Relaxed structures from a DFT study of one Ta atom on free-standing monolayer GaS with one S vacancy in the upper face

They can include metastable forms and reference structures, such as a clean host or a free molecule. Learned potentials proposed many of the starting structures, and made any amorphous part.

A slab (Ga32S31Ta, net moment 3 μB), relaxed in r2SCAN+rVV10:
64
Lattice="14.3082 0 0 -7.1541 12.3913 0 0 0 19" pbc="T T F"
S -1.796 3.153 7.015
S 1.792 3.152 7.015
S -3.505 12.341 6.959
S 3.502 12.341 6.958
S 7.153 12.386 7.007
S 5.369 3.112 7.139
S 8.936 3.112 7.139
S -0.002 6.192 7.142
S -1.792 9.271 7.105
S 1.789 9.271 7.105
S -0.001 12.373 7.086
S 3.6 6.212 7.176
S 7.152 6.223 7.157
S 10.705 6.212 7.176
S 5.415 9.333 7.237
S 8.89 9.334 7.237
Ga 1.851 1.031 7.942
Ga 12.454 1.031 7.941
Ga 5.356 1.007 8.138
Ga 8.95 1.007 8.138
Ga -0.002 4.106 8.162
Ga 3.551 4.119 8.178
Ga 10.754 4.12 8.178
Ga 7.152 4.16 8.216
Ga -1.791 7.232 8.21
Ga 1.788 7.232 8.21
Ga -3.565 10.337 8.181
Ga -0.002 10.306 8.17
Ga 3.561 10.338 8.181
Ga 5.384 7.258 8.265
Ga 8.921 7.259 8.265
Ga 7.152 10.452 8.421
Ga 1.842 0.831 10.343
Ga 12.463 0.832 10.341
Ga 5.376 1.006 10.578
Ga 8.93 1.006 10.578
Ga -0.002 4.15 10.62
Ga 3.568 4.059 10.633
Ga 10.736 4.06 10.632
Ga -1.797 7.224 10.643
Ga 1.794 7.224 10.643
Ga -3.567 10.318 10.629
Ga -0.002 10.297 10.612
Ga 3.564 10.318 10.629
Ga 7.152 4.167 10.654
Ga 5.386 7.273 10.699
Ga 8.919 7.274 10.699
Ga 7.152 10.865 10.941
S 3.594 0.015 11.661
S 10.713 0.015 11.661
S 5.367 3.065 11.688
S 8.938 3.065 11.688
S 3.561 6.136 11.704
S 10.744 6.136 11.703
S -0.002 6.199 11.708
S -1.787 9.285 11.712
S 1.783 9.286 11.712
S -5.37 9.369 11.713
S 5.366 9.368 11.713
S -0.001 12.373 11.666
S -1.646 2.998 11.799
S 1.642 2.998 11.8
S 7.153 6.204 11.782
Ta -0.003 1.081 12.041

A slab (Ga32S31Ta, net moment 3 μB), relaxed in r2SCAN+rVV10:
64
Lattice="14.3082 0 0 -7.1541 12.3913 0 0 0 19" pbc="T T F"
S -0.003 0.208 6.803
S -5.257 9.247 6.975
S 5.254 9.249 6.979
S -0.003 6.202 7.239
S 7.153 0.008 7.26
S 1.799 3.122 7.263
S 5.369 3.112 7.269
S 8.934 3.112 7.27
S 12.504 3.12 7.267
S 3.588 6.209 7.341
S 7.152 6.226 7.331
S 10.715 6.209 7.342
S -1.787 9.298 7.304
S 1.783 9.298 7.305
S -3.574 12.389 7.273
S 3.57 12.39 7.276
Ga 7.154 10.426 7.531
Ga 1.712 1.011 8.29
Ga 5.367 1.042 8.338
Ga 8.937 1.042 8.34
Ga 12.593 1.009 8.295
Ga -0.002 4.142 8.333
Ga 5.37 7.333 8.325
Ga 8.933 7.333 8.325
Ga -3.63 10.316 8.304
Ga 3.625 10.317 8.306
Ga 3.575 4.114 8.365
Ga 7.151 4.128 8.361
Ga 10.727 4.115 8.367
Ga -1.762 7.224 8.359
Ga 1.756 7.223 8.359
Ga -0.002 10.351 8.357
Ga 7.153 10.904 9.823
Ga 1.514 0.669 10.804
Ga 12.792 0.668 10.811
Ga 5.371 1.046 10.773
Ga 8.931 1.047 10.775
Ga 3.542 4.049 10.79
Ga -0.003 4.051 10.767
Ga 7.151 4.135 10.797
Ga 10.759 4.051 10.791
Ga -1.755 7.193 10.791
Ga 1.749 7.193 10.79
Ga 5.377 7.333 10.8
Ga 8.924 7.337 10.8
Ga -3.582 10.306 10.787
Ga -0.003 10.339 10.787
Ga 3.575 10.308 10.788
S 1.743 2.914 11.762
S 12.558 2.917 11.763
S 3.588 6.193 11.804
S 7.151 6.249 11.829
S 10.712 6.195 11.804
S -1.779 9.275 11.84
S 1.773 9.274 11.841
S -3.582 12.379 11.784
S 3.576 12.38 11.787
S 7.151 0.006 11.866
S 5.367 3.099 11.877
S 8.935 3.1 11.878
S -0.003 6.122 11.883
S -5.348 9.404 12.052
S 5.34 9.4 12.055
Ta 7.147 11.021 12.197

A slab (Ga32S31Ta, net moment 3 μB), relaxed in r2SCAN+rVV10:
64
Lattice="14.3082 0 0 -7.1541 12.3913 0 0 0 19" pbc="T T F"
S 0.1 0.059 6.783
S -1.777 3.149 6.993
S 1.825 3.189 6.96
S -5.316 9.28 6.992
S -3.48 12.38 6.96
S 5.395 3.116 7.074
S -3.576 6.198 7.087
S 0.023 6.24 7.052
S -1.74 9.294 7.052
S 7.23 0.013 7.157
S 10.805 0.001 7.202
S 8.951 3.075 7.152
S 7.137 6.216 7.152
S 3.625 6.257 7.157
S 1.842 9.326 7.167
S 5.402 9.359 7.202
Ga 1.862 1.076 7.962
Ga 12.728 1.079 8.033
Ga 7.297 10.485 8.033
Ga 5.377 1.04 8.132
Ga 3.588 4.138 8.132
Ga 0.021 4.155 8.084
Ga -1.774 7.238 8.141
Ga -3.547 10.334 8.084
Ga 9.016 1.025 8.249
Ga 7.155 4.132 8.198
Ga 10.764 4.129 8.153
Ga 1.789 7.238 8.188
Ga 5.395 7.297 8.249
Ga 8.957 7.26 8.153
Ga 0.007 10.323 8.188
Ga 3.615 10.349 8.283
Ga 1.605 0.928 10.405
Ga 13.005 0.877 10.446
Ga 7.261 10.826 10.446
Ga -0.035 4.094 10.527
Ga -3.628 10.316 10.526
Ga 5.28 1.028 10.565
Ga 3.529 4.06 10.565
Ga 7.13 4.118 10.636
Ga 10.749 4.081 10.585
Ga -1.82 7.211 10.583
Ga 1.721 7.167 10.619
Ga 8.907 7.271 10.585
Ga -0.088 10.301 10.619
Ga 8.911 1.013 10.699
Ga 5.332 7.213 10.699
Ga 3.415 10.234 10.736
S 3.444 0.002 11.557
S 1.723 2.984 11.557
S 12.544 2.977 11.567
S 10.697 6.178 11.637
S 8.85 9.377 11.567
S 5.325 3.075 11.673
S 8.943 3.099 11.707
S -0.058 6.13 11.663
S 3.52 6.117 11.674
S 7.154 6.197 11.707
S 1.629 9.203 11.745
S -1.876 9.278 11.663
S -0.098 12.383 11.674
S 5.072 9.131 12.131
S 3.289 12.22 12.13
Ta 5.511 11.444 12.217

A slab (Ga32S31Ta, net moment 3 μB), relaxed in r2SCAN+rVV10:
64
Lattice="14.3082 0 0 -7.1541 12.3913 0 0 0 19" pbc="T T F"
Ta 12.48 0.991 6.4
S 8.92 3.071 7.936
S 12.517 3.056 7.925
S 7.146 6.146 7.935
S 10.743 6.149 7.947
S 0.004 6.161 7.944
S -5.334 9.239 7.873
S 5.336 9.212 7.852
S -1.781 9.27 7.941
S 1.794 9.271 7.933
S 7.08 12.341 7.852
S 3.568 12.375 7.923
S 1.769 3.049 7.975
S 5.338 3.051 7.96
S 3.566 6.136 7.957
S -3.633 12.362 7.99
S -0.019 12.375 7.983
Ga 8.909 1.036 9.048
Ga 7.12 4.092 9.026
Ga 10.692 4.097 9.03
Ga -1.779 7.206 9.02
Ga 1.791 7.203 9.018
Ga 5.357 7.183 9.005
Ga 8.939 7.197 8.992
Ga 3.607 10.247 9.001
Ga 7.14 10.198 8.951
Ga -3.587 10.277 9.032
Ga 0.005 10.292 9.029
Ga 1.715 0.99 9.082
Ga 5.319 0.996 9.059
Ga 0.026 4.12 9.064
Ga 3.561 4.082 9.056
Ga 12.517 0.999 9.234
Ga 5.396 7.246 11.447
Ga 8.939 7.203 11.429
Ga 3.668 10.342 11.445
Ga 7.337 10.474 11.399
Ga 1.27 0.704 11.494
Ga 5.268 0.986 11.498
Ga 9.01 1.01 11.493
Ga 3.518 4.046 11.495
Ga 0.008 4.125 11.515
Ga 7.123 4.08 11.467
Ga 10.736 4.096 11.472
Ga -1.767 7.221 11.458
Ga 1.819 7.232 11.456
Ga -3.57 10.291 11.475
Ga 0.033 10.307 11.464
Ga 12.888 1.03 11.672
S 10.885 0.008 12.507
S 1.72 2.958 12.503
S 8.938 3.078 12.542
S 0.03 6.215 12.538
S 3.595 6.177 12.509
S 7.157 6.162 12.508
S 10.738 6.181 12.5
S 8.966 9.235 12.529
S -1.755 9.28 12.536
S 1.862 9.31 12.509
S 5.498 9.365 12.457
S -3.741 12.35 12.494
S 0.005 12.375 12.513
S 5.337 3.055 12.558
S -1.794 3.15 12.6

A slab (Ga32S31Ta, net moment 3 μB), relaxed in r2SCAN+rVV10:
64
Lattice="14.3082 0 0 -7.1541 12.3913 0 0 0 19" pbc="T T F"
S 7.152 12.294 6.814
S -1.781 3.118 7.193
S 1.777 3.118 7.193
S -0.002 6.293 7.161
S 5.37 3.096 7.318
S 8.934 3.096 7.318
S 3.576 6.198 7.273
S 7.152 6.197 7.277
S 10.728 6.198 7.273
S -5.306 9.284 7.256
S 5.302 9.284 7.256
S -1.79 9.353 7.268
S 1.786 9.353 7.268
S 7.152 0.038 7.384
S 3.483 0.068 7.418
S 10.821 0.068 7.415
Ga 7.152 10.403 8.143
Ga -0.002 4.202 8.186
Ga 1.454 1.033 8.323
Ga 12.85 1.032 8.323
Ga 3.532 4.115 8.314
Ga 10.772 4.115 8.313
Ga 5.363 7.241 8.342
Ga 8.941 7.241 8.343
Ga -1.784 7.263 8.291
Ga 1.78 7.263 8.291
Ga 5.311 1.053 8.413
Ga 8.994 1.052 8.412
Ga 7.152 4.151 8.383
Ga -0.002 10.335 8.373
Ga -3.574 10.366 8.369
Ga 3.57 10.366 8.368
Ta 0 1.384 10.572
Ga -0.002 4.354 10.634
Ga 7.153 10.837 10.588
Ga 3.544 4.1 10.749
Ga 10.761 4.1 10.749
Ga -1.787 7.222 10.732
Ga 1.783 7.223 10.732
Ga 5.4 1.061 10.844
Ga 8.905 1.061 10.843
Ga 7.152 4.178 10.828
Ga 5.391 7.299 10.774
Ga 8.914 7.299 10.774
Ga -3.489 10.231 10.812
Ga 3.487 10.232 10.811
Ga -0.001 10.297 10.813
Ga 12.224 0.406 11.245
Ga 2.08 0.403 11.254
S -1.629 3.089 11.71
S 1.625 3.09 11.712
S -5.454 9.446 11.731
S 5.451 9.446 11.731
S -3.578 6.199 11.806
S 3.575 6.199 11.806
S 5.34 3.13 11.897
S 8.965 3.13 11.896
S -0.002 6.264 11.854
S 7.152 6.255 11.887
S -1.753 9.212 11.904
S 1.751 9.212 11.904
S -0.001 12.388 11.887
S -3.217 12.183 12.186
S 3.216 12.185 12.184

A slab (Ga32S31Ta, net moment 3 μB), relaxed in r2SCAN+rVV10:
64
Lattice="14.3082 0 0 -7.1541 12.3913 0 0 0 19" pbc="T T F"
S 0.039 0.018 6.918
S 1.818 3.215 7.198
S 5.284 9.23 7.227
S -3.469 12.366 7.21
S 3.49 12.359 7.24
S 12.492 3.135 7.307
S 8.96 9.249 7.305
S 7.157 0.004 7.377
S 5.364 3.099 7.376
S 8.939 3.098 7.366
S -0.017 6.174 7.39
S 3.579 6.199 7.378
S 7.151 6.194 7.367
S 10.717 6.188 7.365
S -1.821 9.296 7.395
S 1.774 9.289 7.368
Ga 1.896 1.108 8.077
Ga 12.483 0.981 8.17
Ga 7.079 10.305 8.161
Ga 5.363 1.024 8.431
Ga 8.951 1.029 8.429
Ga 0.009 4.074 8.429
Ga 3.565 4.134 8.429
Ga 7.155 4.132 8.438
Ga 10.728 4.129 8.44
Ga -1.807 7.22 8.442
Ga 1.774 7.228 8.435
Ga 5.364 7.24 8.427
Ga 8.939 7.227 8.441
Ga -0.01 10.32 8.436
Ga 3.594 10.336 8.417
Ga -3.628 10.365 8.431
Ta 0.093 0.04 9.598
Ga 5.351 1.032 10.877
Ga 8.965 1.036 10.871
Ga 0.01 4.066 10.894
Ga 3.567 4.119 10.876
Ga 7.157 4.133 10.869
Ga 10.732 4.12 10.88
Ga -1.803 7.221 10.87
Ga 1.779 7.23 10.862
Ga 5.378 7.248 10.87
Ga 8.934 7.234 10.881
Ga -0.005 10.322 10.863
Ga 3.613 10.346 10.876
Ga -3.633 10.369 10.898
Ga 12.638 0.926 11.134
Ga 7.113 10.469 11.146
Ga 1.74 1.012 11.235
S 7.16 0.007 11.916
S 5.368 3.101 11.935
S 8.938 3.096 11.946
S -0.008 6.176 11.915
S 3.584 6.199 11.912
S 7.149 6.194 11.945
S 10.72 6.189 11.945
S -1.812 9.3 11.914
S 1.791 9.297 11.922
S 12.502 3.109 11.995
S 5.33 9.263 12.029
S 8.944 9.269 12.003
S 3.54 12.38 12.018
S 1.817 3.168 12.082
S -3.506 12.386 12.078

A slab (Ga32S31Ta, net moment 3 μB), relaxed in r2SCAN+rVV10:
64
Lattice="14.3082 0 0 -7.1541 12.3913 0 0 0 19" pbc="T T F"
S 7.134 12.108 6.884
S -5.197 9.152 6.974
S 5.221 9.15 6.988
S 1.768 3.206 7.205
S 3.553 6.131 7.22
S 7.167 6.165 7.213
S -1.742 9.277 7.236
S -3.491 12.379 7.202
S 7.196 0.018 7.267
S 10.751 0.005 7.262
S 5.365 3.091 7.314
S 8.984 3.084 7.297
S -3.498 6.094 7.256
S 0.003 6.149 7.31
S 1.776 9.278 7.254
S 12.575 2.983 7.392
Ta 1.675 0.992 7.988
Ga 7.158 9.968 7.985
Ga 5.338 7.206 8.241
Ga 9.002 7.193 8.226
Ga 12.684 0.795 8.321
Ga 7.184 4.132 8.334
Ga -1.772 7.219 8.337
Ga 1.809 7.21 8.329
Ga -3.586 10.25 8.253
Ga 0.017 10.338 8.332
Ga 3.614 10.299 8.254
Ga 5.423 1.034 8.391
Ga 8.983 1.024 8.37
Ga 3.594 4.138 8.41
Ga 10.779 4.068 8.399
Ga -0.029 4.119 8.466
Ga -0.017 0.224 10.128
Ga 7.128 10.238 10.387
Ga 2.211 1.406 10.458
Ga 5.368 7.287 10.686
Ga 8.949 7.311 10.665
Ga -3.608 10.402 10.695
Ga 3.653 10.394 10.706
Ga 5.399 1.041 10.826
Ga 8.967 1.088 10.811
Ga 3.589 4.232 10.849
Ga 7.169 4.174 10.765
Ga 10.721 4.206 10.838
Ga -1.785 7.289 10.77
Ga 1.825 7.289 10.766
Ga 0.017 10.378 10.766
Ga 0.035 4.19 10.914
Ga 12.686 1.188 11.504
S 5.439 9.352 11.723
S 8.879 9.387 11.682
S 3.555 0.045 11.826
S 5.389 3.142 11.849
S -3.609 6.306 11.825
S 7.169 6.271 11.755
S -1.814 9.372 11.795
S 1.84 9.37 11.794
S 7.192 0.029 11.887
S 10.727 0.03 11.915
S 8.938 3.15 11.886
S 0.026 6.309 11.869
S 3.617 6.3 11.872
S 1.843 3.172 11.953
S -1.817 3.382 12.116

A slab (Ga32S31Ta, net moment 3 μB), relaxed in r2SCAN+rVV10:
64
Lattice="14.3082 0 0 -7.1541 12.3913 0 0 0 19" pbc="T T F"
S 1.734 9.277 6.63
S 5.392 9.274 6.649
S -7.087 12.382 6.573
S -3.493 12.373 6.625
S 1.803 3.146 6.663
S 5.392 3.097 6.734
S -0.015 6.191 6.712
S -5.344 9.263 6.735
S -1.782 9.282 6.722
S 12.534 3.06 6.817
S 10.732 6.148 6.783
S 3.598 6.215 6.75
S 7.173 6.166 6.786
S 7.252 0.033 6.922
S 10.8 0.018 6.877
S 8.974 3.008 6.952
Ga 1.859 1.036 7.661
Ga 3.556 10.24 7.674
Ga 7.168 10.363 7.71
Ga 5.351 1.04 7.824
Ga 0.025 4.138 7.817
Ga 3.584 4.123 7.785
Ga -1.787 7.221 7.817
Ga 1.766 7.239 7.766
Ga 8.962 7.214 7.843
Ga 5.387 7.259 7.791
Ga -3.556 10.346 7.773
Ga 0 10.293 7.824
Ga 12.704 0.985 7.883
Ga 7.147 4.103 7.877
Ga 10.774 4.108 7.92
Ga 9.06 0.962 8.089
Ga 1.57 1.047 10.092
Ga 3.481 10.335 10.088
Ga 3.554 4.116 10.223
Ga 5.36 7.201 10.246
Ga 1.745 7.254 10.206
Ga -3.616 10.373 10.21
Ga 7.086 10.524 10.171
Ga 13.2 0.806 10.293
Ga 5.212 1.053 10.253
Ga 7.121 4.128 10.3
Ga 10.794 4.083 10.346
Ga -0.014 4.159 10.253
Ga -1.814 7.242 10.26
Ga 8.928 7.251 10.277
Ga -0.052 10.319 10.26
Ga 8.937 1.011 10.588
S 8.868 9.395 11.244
S 3.367 0.039 11.261
S -1.69 3.013 11.316
S 1.77 3.076 11.265
S -0.008 6.232 11.323
S 3.542 6.21 11.282
S -1.852 9.314 11.32
S 1.778 9.302 11.297
S -0.186 12.379 11.343
S 5.315 3.105 11.353
S 8.915 3.179 11.418
S -3.585 6.213 11.36
S 7.13 6.209 11.35
S 5.525 9.217 11.576
Ta 4.892 11.506 11.834
S 10.175 0.218 12.427

A slab (Ga32S31Ta, net moment 3 μB), relaxed in r2SCAN+rVV10:
64
Lattice="14.3082 0 0 -7.1541 12.3913 0 0 0 19" pbc="T T F"
S 5.396 9.053 6.753
S 0.174 0.067 7.07
S -3.459 12.377 7.24
S 1.824 3.157 7.312
S 7.224 6.11 7.329
S 5.422 3.079 7.388
S 10.742 6.142 7.444
S -0.028 6.192 7.394
S 3.542 6.189 7.359
S -1.789 9.287 7.444
S 1.764 9.268 7.381
S 9.007 3.021 7.459
S -1.736 3.077 7.505
S 8.836 9.332 7.515
S 0.077 12.37 7.479
S 3.701 12.332 8.013
Ga 6.777 10.406 8.147
Ga 5.422 7.25 8.225
Ga 1.932 1.049 8.335
Ga 3.804 9.891 8.275
Ga 3.613 4.129 8.42
Ga 8.936 7.215 8.449
Ga -3.605 10.387 8.421
Ga 5.378 1.013 8.463
Ga 12.917 1.026 8.461
Ga 0.081 4.149 8.504
Ga 7.207 4.094 8.481
Ga -1.8 7.216 8.5
Ga 1.752 7.213 8.46
Ga 0.018 10.313 8.543
Ga 10.753 4.081 8.571
Ga 8.881 1.064 8.696
Ta 4.936 11.366 10.055
Ga 5.352 7.386 10.7
Ga 1.718 1.256 10.803
Ga 3.642 4.231 10.843
Ga -3.647 10.451 10.844
Ga 5.26 1.063 10.912
Ga 0.031 4.128 10.947
Ga 7.182 4.152 10.921
Ga -1.859 7.215 10.933
Ga 1.683 7.213 10.91
Ga 8.908 7.188 10.873
Ga 7.158 10.536 10.908
Ga 13.64 0.891 11.002
Ga 10.786 3.995 11.009
Ga -0.171 10.327 10.994
Ga 8.832 1.046 11.11
Ga 2.991 10.284 11.19
S 3.614 6.334 11.848
S 7.063 6.278 11.898
S 5.253 9.417 11.86
S 8.838 9.392 11.853
S 10.628 0.009 12.044
S 3.407 0.089 11.952
S -1.657 2.907 11.95
S 5.371 3.145 11.958
S 1.918 3.259 11.975
S -0.074 6.18 12.017
S 10.687 6.159 12.002
S -1.98 9.307 11.991
S 8.92 3.142 12.109
S -0.174 12.387 12.073
S 1.439 9.144 12.247

A slab (Ga32S31Ta, net moment 3 μB), relaxed in r2SCAN+rVV10:
64
Lattice="14.3082 0 0 -7.1541 12.3913 0 0 0 19" pbc="T T F"
S 0.199 0.009 6.821
S -3.428 12.351 6.937
S -1.713 3.164 6.975
S 1.856 3.18 6.958
S 5.351 9.284 7.048
S 5.41 3.096 7.09
S -3.545 6.172 7.108
S 3.602 6.24 7.09
S 7.181 6.186 7.1
S 0.043 6.264 7.077
S -5.3 9.246 7.078
S -1.723 9.297 7.123
S 8.961 3.051 7.204
S 7.255 0.01 7.273
S 10.822 0.086 7.335
S 1.872 9.355 7.293
Ga 1.974 1.071 7.977
Ga 12.914 1.139 8.017
Ga 7.239 10.362 8.026
Ga 0.073 4.175 8.088
Ga 3.611 4.157 8.121
Ga 5.357 1.036 8.178
Ga 7.156 4.146 8.205
Ga 10.805 4.102 8.162
Ga -1.767 7.229 8.19
Ga 1.822 7.22 8.218
Ga 5.402 7.242 8.162
Ga 8.974 7.196 8.217
Ga -3.534 10.349 8.161
Ga 0.007 10.316 8.294
Ga 3.711 10.337 8.311
Ga 8.968 1.072 8.39
Ta 11.286 0.122 9.922
Ga 6.144 10.748 10.147
Ga 1.726 1.136 10.41
Ga -0.011 4.103 10.534
Ga 13.627 0.864 10.617
Ga 5.179 1.028 10.611
Ga 10.752 4.026 10.589
Ga 7.118 4.148 10.637
Ga 3.589 4.17 10.559
Ga 1.727 7.137 10.65
Ga -1.847 7.2 10.631
Ga 5.358 7.226 10.607
Ga -3.755 10.301 10.597
Ga 8.919 7.281 10.651
Ga -0.158 10.28 10.708
Ga 8.782 1.008 10.923
Ga 3.34 10.246 11.029
S 12.578 2.839 11.509
S 3.359 0.016 11.628
S 1.816 3.148 11.589
S 8.78 9.333 11.56
S 5.321 3.097 11.675
S 8.909 3.141 11.747
S -0.07 6.116 11.691
S 10.716 6.097 11.667
S 3.574 6.201 11.69
S 7.122 6.199 11.699
S -1.943 9.263 11.712
S 5.303 9.264 11.725
S 1.558 9.144 11.835
S -0.23 12.368 11.761
S 3.275 12.338 12.179

A slab (Ga32S31Ta, net moment 3 μB), relaxed in r2SCAN+rVV10:
64
Lattice="14.3082 0 0 -7.1541 12.3913 0 0 0 19" pbc="T T F"
S 1.782 3.195 7.007
S -3.467 12.357 6.992
S -1.766 3.221 7.082
S 3.535 6.227 7.136
S 5.345 9.246 7.142
S -7.045 12.384 7.051
S 10.851 0.063 7.223
S 5.373 3.079 7.158
S 8.948 3.051 7.223
S 7.144 6.154 7.17
S 10.69 6.216 7.198
S -0.02 6.294 7.161
S -1.797 9.331 7.229
S 8.877 9.301 7.203
S 7.225 0.007 7.318
S 1.784 9.336 7.251
Ga 1.958 1.099 8.032
Ga 12.747 1.185 8.098
Ga 5.344 1.015 8.246
Ga 3.561 4.142 8.166
Ga 0.034 4.212 8.185
Ga 5.347 7.179 8.223
Ga -3.627 10.375 8.217
Ga 7.081 10.365 8.236
Ga 7.15 4.096 8.262
Ga 10.724 4.136 8.251
Ga 8.892 7.234 8.272
Ga -1.83 7.259 8.267
Ga 1.776 7.255 8.272
Ga 3.624 10.287 8.283
Ga 9.022 1.034 8.389
Ga -0.007 10.329 8.367
Ta 3.903 12.318 9.92
Ga 1.698 1.253 10.422
Ga 13.548 1.314 10.497
Ga 3.55 4.128 10.602
Ga -0.01 4.254 10.636
Ga 5.197 1.012 10.688
Ga 7.141 4.049 10.696
Ga 10.711 4.073 10.685
Ga 5.265 7.064 10.654
Ga 1.711 7.2 10.72
Ga 8.82 7.248 10.709
Ga -1.915 7.261 10.698
Ga 6.719 10.258 10.68
Ga -3.801 10.398 10.652
Ga -0.146 10.296 10.802
Ga 9.022 0.832 11.107
Ga 3.271 10.257 11.161
S 3.29 0.072 11.697
S -1.728 3.114 11.682
S 5.299 3.078 11.729
S 1.78 3.19 11.686
S 10.629 6.184 11.745
S 8.687 9.387 11.708
S 8.927 3.065 11.815
S 3.486 6.118 11.758
S 7.083 6.116 11.755
S -0.108 6.247 11.771
S 5.164 8.998 11.836
S -2.03 9.33 11.764
S 5.571 12.054 11.755
S -0.178 12.377 11.831
S 1.504 9.134 12.008

A slab (Ga32S31Ta, net moment 3 μB), relaxed in r2SCAN+rVV10:
64
Lattice="14.3082 0 0 -7.1541 12.3913 0 0 0 19" pbc="T T F"
S 1.757 3.159 7.128
S -5.286 9.187 7.053
S 5.28 9.262 7.13
S -3.46 12.346 7.053
S 7.169 0.003 7.219
S 5.336 3.095 7.243
S -1.799 3.189 7.182
S 3.529 6.205 7.199
S 7.126 6.193 7.243
S 10.72 6.154 7.22
S -1.789 9.275 7.248
S 3.478 12.325 7.184
S 8.938 3.081 7.317
S -0.027 6.183 7.278
S 1.769 9.294 7.277
S -6.955 12.258 7.728
Ta 12.477 1.039 8.149
Ga -3.617 10.33 8.229
Ga 5.375 0.999 8.281
Ga 2.173 1.18 8.296
Ga 7.116 4.133 8.318
Ga 3.532 4.155 8.279
Ga -1.832 7.214 8.322
Ga 1.762 7.225 8.327
Ga 5.306 7.226 8.28
Ga 8.959 7.209 8.281
Ga 7.202 9.892 8.297
Ga -0.025 10.342 8.322
Ga 8.905 1.018 8.397
Ga 0.033 4.118 8.36
Ga 10.708 4.143 8.397
Ga 3.587 10.275 8.361
Ga 14.047 0.133 10.241
Ga 11.856 1.396 10.541
Ga 5.282 1.018 10.731
Ga 1.847 1.196 10.7
Ga 7.095 4.145 10.743
Ga 3.51 4.163 10.728
Ga 5.289 7.241 10.728
Ga 8.896 7.279 10.731
Ga 7.027 10.167 10.7
Ga -3.692 10.373 10.691
Ga 8.824 1.001 10.835
Ga -0.066 4.108 10.81
Ga 10.683 4.221 10.835
Ga -1.861 7.245 10.757
Ga 1.742 7.236 10.761
Ga -0.068 10.353 10.757
Ga 3.547 10.366 10.812
S 3.497 0.015 11.823
S 5.297 3.102 11.778
S 8.875 3.118 11.829
S -0.064 6.215 11.817
S 3.526 6.206 11.829
S 7.1 6.224 11.779
S -1.888 9.332 11.77
S 1.723 9.31 11.818
S 8.874 9.326 11.824
S 10.621 0.011 11.947
S 1.766 3.169 11.888
S 12.44 3.16 11.947
S 10.659 6.274 11.885
S 5.277 9.249 11.887
S -0.121 12.387 11.886

A slab (Ga32S31Ta, net moment 3 μB), relaxed in r2SCAN+rVV10:
64
Lattice="14.3082 0 0 -7.1541 12.3913 0 0 0 19" pbc="T T F"
S -1.8 3.13 7.021
S 1.796 3.13 7.021
S 5.367 3.083 7.121
S 8.937 3.083 7.121
S -0.002 6.186 7.127
S 3.592 6.205 7.138
S 10.713 6.204 7.138
S -1.8 9.276 7.146
S 1.796 9.276 7.146
S -3.546 12.347 7.067
S 3.543 12.347 7.067
S -0.002 12.367 7.091
S 7.153 6.205 7.186
S 5.389 9.316 7.197
S 8.914 9.316 7.197
S -0.001 0.02 7.251
Ga -0.002 4.09 8.149
Ga 5.365 0.998 8.17
Ga 8.94 0.998 8.169
Ga 1.881 1.094 8.155
Ga 12.423 1.094 8.154
Ga 3.56 4.115 8.168
Ga 7.152 4.107 8.201
Ga 10.745 4.115 8.168
Ga -1.79 7.209 8.201
Ga 1.787 7.209 8.201
Ga 5.362 7.25 8.226
Ga 8.943 7.25 8.226
Ga -3.589 10.322 8.211
Ga -0.002 10.318 8.189
Ga 3.584 10.322 8.21
Ga 7.152 10.375 8.415
Ga 1.923 1.012 10.581
Ga 5.385 0.992 10.611
Ga 8.92 0.992 10.611
Ga 12.381 1.012 10.581
Ga -0.002 4.041 10.601
Ga 3.543 4.064 10.608
Ga 7.152 4.066 10.633
Ga 10.761 4.064 10.608
Ga -1.778 7.186 10.634
Ga 1.774 7.186 10.634
Ga -0.002 10.307 10.623
Ga 5.341 7.113 10.67
Ga 8.965 7.113 10.67
Ga -3.526 10.347 10.664
Ga 3.521 10.347 10.664
Ga 7.152 12.022 10.944
Ta 7.152 9.584 10.956
S 1.785 3.046 11.71
S 12.519 3.046 11.71
S 5.352 3.056 11.684
S 8.952 3.056 11.684
S -0.002 6.121 11.684
S 3.545 6.116 11.716
S 10.76 6.116 11.716
S -1.755 9.254 11.713
S 1.75 9.254 11.713
S -0.002 12.359 11.708
S 7.152 6.119 11.759
S -3.507 12.38 11.756
S 3.503 12.38 11.756
S -5.122 9.137 11.979
S 5.118 9.138 11.979

A slab (Ga32S31Ta, net moment 3 μB), relaxed in r2SCAN+rVV10:
64
Lattice="14.3082 0 0 -7.1541 12.3913 0 0 0 19" pbc="T T F"
Ta 7.129 10.293 6.401
S 10.674 0.001 7.855
S -1.792 3.137 7.875
S 8.923 3.101 7.936
S -3.585 6.213 7.946
S 0.01 6.2 7.941
S 7.146 6.174 7.936
S -1.789 9.3 7.944
S 1.799 9.295 7.935
S 5.372 9.278 7.924
S 8.934 9.296 7.926
S 7.101 12.337 7.851
S 7.124 0.005 7.958
S 1.762 3.049 7.991
S 5.338 3.082 7.961
S 3.58 6.172 7.984
S -3.602 12.385 7.976
Ga 8.926 1.034 9.006
Ga 12.431 1.069 8.951
Ga -0.019 4.133 9.032
Ga 7.131 4.105 9.027
Ga 10.73 4.129 8.992
Ga -1.776 7.234 9.02
Ga 1.788 7.235 9.03
Ga 5.379 7.183 9.049
Ga 8.922 7.194 9.03
Ga 0.006 10.326 9.02
Ga 3.552 10.377 9.003
Ga 1.741 0.975 9.082
Ga 5.342 1.028 9.058
Ga 3.549 4.094 9.06
Ga -3.545 10.34 9.065
Ga 7.152 10.325 9.234
Ga 9 1.036 11.448
Ga 12.768 1.106 11.399
Ga 10.734 4.127 11.429
Ga 3.664 10.382 11.447
Ga 1.265 0.735 11.496
Ga 5.288 1.009 11.497
Ga 0 4.142 11.476
Ga 3.515 4.055 11.498
Ga 7.123 4.114 11.468
Ga -1.758 7.237 11.459
Ga 8.942 7.232 11.472
Ga 1.815 7.253 11.465
Ga 5.407 7.282 11.493
Ga -3.551 10.322 11.516
Ga 0.044 10.336 11.457
Ga 7.364 10.627 11.671
S 7.173 0.01 12.51
S 10.889 0.065 12.457
S 1.698 2.965 12.495
S -1.8 3.135 12.53
S 8.943 3.102 12.509
S -3.559 6.194 12.502
S 0.031 6.218 12.537
S 3.592 6.194 12.513
S 7.161 6.186 12.543
S -1.731 9.295 12.539
S 1.866 9.335 12.51
S 5.477 9.406 12.508
S -3.708 12.388 12.505
S 5.341 3.08 12.559
S -5.295 9.246 12.599
